Relaxed point defects in H3Al29In6P36 (P3m1)

Each is one defect in a periodic cell, named by the atoms that it adds and removes. Nearby atoms may have rearranged, and its site needn't be the most stable one. Unless it was free, the lattice is the bulk crystal's, which may come from another functional.

H in place of one P atom (Al29H4In6P35, charge +1, atomic moments summing to 0.4 μB), loosely relaxed in r2SCAN:
74
Lattice="-5.8854 -10.1938 0 -11.7708 0 0 0 0 -12.8643" pbc="T T T"
H -5.904 -10.041 -11.808
P -15.632 -6.761 -10.642
P -13.626 -10.123 -10.522
P -9.946 -10.08 -10.512
P -11.8 -6.791 -10.513
P -8.01 -6.7 -10.523
P -13.727 -3.548 -10.519
P -9.815 -3.542 -10.506
P -5.89 -3.385 -10.496
P -5.912 -10.168 -10.395
Al -13.725 -7.896 -9.717
Al -9.872 -7.871 -9.654
Al -11.771 -4.586 -9.673
Al -3.938 -4.552 -9.732
Al -7.839 -4.518 -9.667
Al -5.884 -1.122 -9.683
In -5.937 -7.794 -9.625
In -9.739 -1.18 -9.641
In -2.091 -1.186 -9.642
P -13.718 -7.908 -7.32
P -9.774 -7.892 -7.266
P -11.746 -4.524 -7.295
P -7.818 -4.524 -7.273
P -3.916 -4.517 -7.33
P -5.865 -1.132 -7.3
P -5.859 -7.877 -7.101
P -9.793 -1.12 -7.101
P -1.947 -1.111 -7.102
Al -13.682 -10.163 -6.495
Al -9.832 -10.152 -6.482
Al -15.639 -6.752 -6.469
Al -11.756 -6.784 -6.504
Al -13.717 -3.424 -6.504
Al -9.785 -3.427 -6.473
Al -5.866 -3.388 -6.488
Al -5.866 -10.143 -6.375
Al -7.835 -6.761 -6.389
P -13.605 -10.118 -4.124
P -9.929 -10.084 -4.112
P -11.728 -6.786 -4.106
P -15.513 -6.707 -4.099
P -9.785 -3.555 -4.104
P -13.683 -3.513 -4.129
P -5.86 -3.388 -4.081
P -5.873 -10.085 -3.998
P -7.858 -6.757 -3.982
Al -13.634 -7.899 -3.305
Al -9.815 -7.88 -3.256
Al -11.75 -4.58 -3.277
Al -7.814 -4.524 -3.257
Al -3.881 -4.5 -3.311
In -9.745 -1.175 -3.305
Al -5.871 -1.122 -3.291
In -2.025 -1.144 -3.3
In -5.731 -7.782 -2.914
P -13.682 -7.958 -0.906
P -9.85 -7.917 -0.864
P -11.77 -4.532 -0.873
P -7.836 -4.518 -0.862
P -3.956 -4.51 -0.906
P -5.873 -1.161 -0.884
P -9.591 -1.256 -0.763
P -2.184 -1.24 -0.759
H -6.61 -7.541 -0.548
H -1.019 -0.553 -0.367
H -10.726 -0.526 -0.365
Al -15.545 -6.731 -0.158
Al -13.624 -10.181 -0.02
Al -9.919 -10.139 -0.014
Al -11.774 -6.778 -0.042
Al -7.954 -6.744 -0.028
Al -13.741 -3.499 -0.018
Al -9.796 -3.497 -0.008
Al -5.906 -3.398 -0.026

H in place of one P atom (Al29H4In6P35, charge -1, atomic moments summing to 0.5 μB), relaxed in r2SCAN:
74
Lattice="-5.8854 -10.1938 0 -11.7708 0 0 0 0 -12.8643" pbc="T T T"
Al -13.657 -10.175 -12.863
Al -9.904 -10.167 -12.835
Al -13.757 -3.489 -12.835
H -1.1 -0.634 -12.787
P -0.011 0 -10.737
P -13.617 -10.127 -10.493
P -9.911 -10.12 -10.455
P -11.788 -6.8 -10.489
P -15.581 -6.728 -10.494
P -7.987 -6.717 -10.498
P -9.812 -3.551 -10.499
P -13.72 -3.515 -10.456
P -5.875 -3.391 -10.455
Al -13.7 -7.908 -9.659
Al -9.864 -7.895 -9.653
In -5.9 -7.941 -9.715
Al -11.77 -4.589 -9.654
Al -7.84 -4.523 -9.657
In -9.833 -1.13 -9.719
Al -3.91 -4.529 -9.634
Al -5.88 -1.121 -9.632
In -1.919 -1.102 -9.599
P -13.732 -7.927 -7.26
P -9.816 -7.916 -7.256
P -11.763 -4.54 -7.257
P -7.816 -4.512 -7.26
P -5.882 -7.833 -7.185
P -3.889 -4.494 -7.228
P -9.724 -1.174 -7.188
P -5.836 -1.121 -7.227
P -1.886 -1.087 -7.022
Al -17.506 -10.107 -6.544
Al -13.693 -10.186 -6.428
Al -9.789 -10.158 -6.384
Al -15.67 -6.765 -6.427
Al -11.783 -6.8 -6.446
Al -7.884 -6.761 -6.447
Al -13.691 -3.394 -6.387
Al -9.798 -3.442 -6.449
Al -5.865 -3.386 -6.434
H -17.152 -9.905 -4.992
P -8.015 -6.736 -4.079
P -9.842 -3.561 -4.082
P -9.843 -10.161 -4.008
P -11.854 -6.835 -4.048
P -3.957 -6.84 -4.042
P -13.722 -3.425 -4.01
P -5.899 -3.402 -4.031
P -7.897 -0.002 -4.045
In -6.089 -8.268 -3.299
Al -13.783 -7.956 -3.256
Al -9.9 -7.916 -3.256
Al -11.807 -4.604 -3.257
In -10.194 -1.127 -3.296
Al -3.937 -4.552 -3.243
Al -7.861 -4.534 -3.248
Al -5.915 -1.126 -3.245
In -1.566 -0.887 -3.158
P -13.738 -7.932 -0.845
P -9.83 -7.928 -0.841
P -11.781 -4.544 -0.841
P -7.832 -4.523 -0.848
P -3.939 -4.525 -0.839
P -5.888 -1.149 -0.841
P -5.898 -7.714 -0.746
P -9.625 -1.251 -0.741
P -2.15 -1.238 -0.672
H -5.898 -8.972 -0.095
H -10.721 -0.626 -0.094
Al -11.785 -6.8 -0.03
Al -15.642 -6.741 -0.001
Al -7.924 -6.738 -0.002
Al -9.795 -3.493 -0.002
Al -5.887 -3.398 -0.002

H in place of one P atom (Al29H4In6P35, charge -3, atomic moments summing to 0.4 μB), relaxed in r2SCAN:
74
Lattice="-5.8854 -10.1938 0 -11.7708 0 0 0 0 -12.8643" pbc="T T T"
Al -13.651 -10.187 -12.854
Al -9.874 -10.18 -12.861
Al -15.648 -6.728 -12.855
Al -7.901 -6.732 -12.862
Al -9.776 -3.48 -12.862
P -0.02 -0.002 -10.738
P -13.619 -10.121 -10.477
P -9.909 -10.118 -10.469
P -11.787 -6.801 -10.491
P -15.576 -6.732 -10.479
P -7.992 -6.714 -10.488
P -9.815 -3.55 -10.488
P -13.718 -3.515 -10.471
P -5.876 -3.391 -10.467
In -5.903 -7.947 -9.698
In -9.844 -1.125 -9.697
Al -13.694 -7.904 -9.637
Al -9.866 -7.897 -9.645
Al -11.772 -4.591 -9.648
Al -7.842 -4.521 -9.647
Al -3.908 -4.528 -9.637
Al -5.878 -1.119 -9.635
In -1.921 -1.107 -9.582
P -9.821 -7.916 -7.251
P -11.767 -4.542 -7.253
P -7.818 -4.509 -7.258
P -13.734 -7.928 -7.242
P -5.892 -7.844 -7.169
P -3.899 -4.5 -7.236
P -9.745 -1.17 -7.165
P -5.849 -1.125 -7.235
P -1.901 -1.095 -7.011
Al -17.541 -10.117 -6.46
Al -13.7 -10.192 -6.39
Al -9.812 -10.161 -6.358
Al -11.785 -6.8 -6.417
Al -7.888 -6.755 -6.414
Al -3.908 -6.766 -6.394
Al -13.706 -3.413 -6.36
Al -9.798 -3.444 -6.412
Al -5.868 -3.386 -6.421
H -17.091 -9.848 -4.939
P -8.005 -6.719 -4.07
P -9.827 -3.556 -4.066
P -9.895 -10.162 -4.013
P -11.848 -6.837 -4.025
P -3.973 -6.842 -4.034
P -13.749 -3.489 -4.015
P -5.898 -3.401 -4.023
P -7.906 -0.019 -4.031
In -6.106 -8.391 -3.322
Al -13.797 -7.967 -3.276
Al -9.879 -7.923 -3.276
Al -11.799 -4.591 -3.276
Al -3.928 -4.591 -3.273
Al -7.874 -4.538 -3.269
In -10.318 -1.07 -3.313
Al -5.939 -1.098 -3.273
In -1.5 -0.858 -3.286
P -7.826 -4.523 -0.854
P -3.927 -4.521 -0.851
P -13.742 -7.935 -0.843
P -9.815 -7.926 -0.843
P -5.886 -7.662 -0.752
P -11.767 -4.54 -0.843
P -5.877 -1.142 -0.848
P -9.578 -1.271 -0.741
P -2.134 -1.234 -0.746
H -5.871 -8.931 -0.126
H -10.674 -0.634 -0.111
Al -11.782 -6.802 -0.045
Al -13.751 -3.463 0.001
Al -5.88 -3.396 -0.023
H -1.086 -0.63 -0.004
